Relaxed point defects in CaMgSb2 (Pnma)

Each is one defect in a periodic cell, named by the atoms that it adds and removes. Nearby atoms may have rearranged, and its site needn't be the most stable one. Unless it was free, the lattice is the bulk crystal's, which may come from another functional.

One Mg vacancy (Ca32Mg31Sb64), relaxed in r2SCAN+rVV10:
127
Lattice="0 8.7833 -8.8713 0 -8.7833 -8.8713 -22.6374 0 0" pbc="T T T"
Mg -5.666 -1.1 -16.581
Sb -0.015 -1.1 -16.555
Ca -20.098 1.098 -16.623
Ca -8.847 1.098 -16.571
Sb -3.83 1.098 -16.581
Mg -16.982 -0.94 -16.535
Sb -18.891 -1.123 -14.471
Ca -13.864 -1.025 -14.478
Sb -0.01 1.098 -14.493
Ca -13.864 3.221 -14.478
Mg -5.649 -3.294 -14.361
Sb -7.49 -1.1 -14.36
Ca -2.47 -1.099 -14.354
Mg -5.652 1.098 -14.361
Sb -7.49 3.296 -14.36
Ca -2.47 3.295 -14.354
Sb -11.323 -3.283 -14.335
Sb -11.295 1.098 -14.337
Mg -16.981 -0.941 -12.407
Mg -16.981 3.137 -12.407
Ca -20.115 -3.271 -12.285
Sb -15.183 -3.273 -12.273
Sb -11.335 -1.097 -12.276
Ca -20.097 1.098 -12.33
Sb -11.335 3.293 -12.276
Sb -15.055 1.098 -12.212
Sb -22.633 -5.491 -12.116
Mg -5.666 -5.489 -12.142
Ca -8.861 -3.291 -12.136
Sb -3.825 -3.294 -12.142
Mg -5.667 -1.099 -12.141
Sb -0.001 -1.098 -12.121
Ca -8.852 1.098 -12.135
Sb -3.829 1.098 -12.141
Mg -5.667 3.295 -12.141
Sb -0.001 3.293 -12.121
Ca -8.861 5.487 -12.136
Sb -3.825 5.49 -12.142
Sb -22.605 -3.294 -10.057
Sb -18.776 -1.079 -10.055
Ca -13.839 -1.076 -10.06
Sb -22.61 1.098 -10.067
Mg -16.903 1.098 -10.061
Sb -18.776 3.274 -10.055
Ca -13.839 3.272 -10.06
Sb -22.605 5.49 -10.057
Sb -18.777 -5.509 -10.014
Ca -13.84 -5.512 -10.023
Mg -16.973 -3.294 -10.035
Mg -16.973 5.49 -10.035
Sb -11.283 -7.685 -9.908
Mg -5.656 -7.685 -9.926
Sb -7.493 -5.488 -9.927
Ca -2.459 -5.489 -9.917
Sb -11.325 -3.294 -9.901
Mg -5.653 -3.293 -9.925
Sb -7.494 -1.099 -9.924
Ca -2.457 -1.098 -9.923
Sb -11.296 1.098 -9.887
Mg -5.655 1.098 -9.925
Sb -7.494 3.295 -9.924
Ca -2.457 3.294 -9.923
Sb -11.325 5.49 -9.901
Mg -5.653 5.489 -9.925
Sb -7.493 7.684 -9.927
Ca -2.459 7.685 -9.917
Sb -15.055 -7.685 -7.862
Ca -20.116 1.098 -7.858
Sb -11.331 -5.49 -7.842
Ca -20.115 -3.317 -7.797
Sb -15.182 -3.316 -7.797
Mg -16.985 -1.096 -7.816
Sb -11.337 -1.099 -7.836
Sb -15.135 1.098 -7.789
Mg -16.985 3.292 -7.816
Sb -11.337 3.295 -7.836
Ca -20.115 5.513 -7.797
Sb -15.182 5.512 -7.797
Sb -11.331 7.686 -7.842
Mg -16.982 -5.647 -7.664
Mg -5.666 -5.488 -7.71
Sb -0.015 -5.487 -7.684
Ca -8.86 -3.296 -7.701
Sb -3.826 -3.292 -7.709
Mg -5.667 -1.098 -7.709
Sb -0.002 -1.096 -7.683
Ca -8.852 1.098 -7.697
Sb -3.828 1.098 -7.709
Mg -5.667 3.294 -7.709
Sb -0.002 3.292 -7.683
Ca -8.86 5.492 -7.701
Sb -3.826 5.488 -7.709
Sb -18.891 -5.464 -5.6
Mg -17.042 -3.322 -5.6
Sb -0.01 -3.284 -5.62
Sb -18.822 -1.071 -5.6
Ca -13.842 -1.133 -5.606
Sb -22.617 1.098 -5.621
Mg -16.971 1.098 -5.6
Sb -18.822 3.267 -5.6
Ca -13.842 3.328 -5.606
Mg -17.042 5.518 -5.6
Sb -0.01 5.48 -5.62
Sb -11.323 -3.304 -5.464
Mg -5.649 -3.293 -5.49
Sb -7.491 -1.099 -5.489
Ca -2.467 -1.095 -5.483
Sb -11.323 1.098 -5.465
Mg -5.652 1.098 -5.49
Sb -7.491 3.295 -5.489
Ca -2.467 3.291 -5.483
Ca -20.115 -3.316 -3.413
Sb -15.183 -3.315 -3.402
Mg -16.986 -1.096 -3.383
Sb -11.344 -1.099 -3.405
Ca -20.115 1.098 -3.351
Sb -15.136 1.098 -3.411
Mg -16.986 3.292 -3.383
Sb -11.344 3.295 -3.405
Mg -5.666 -1.099 -3.271
Ca -8.852 1.098 -3.27
Sb -3.827 1.098 -3.271
Sb -22.633 -1.097 -3.245
Ca -13.84 -1.076 -1.152
Sb -22.61 1.098 -1.173
Sb -18.777 -1.079 -1.143
Mg -16.904 1.098 -1.138
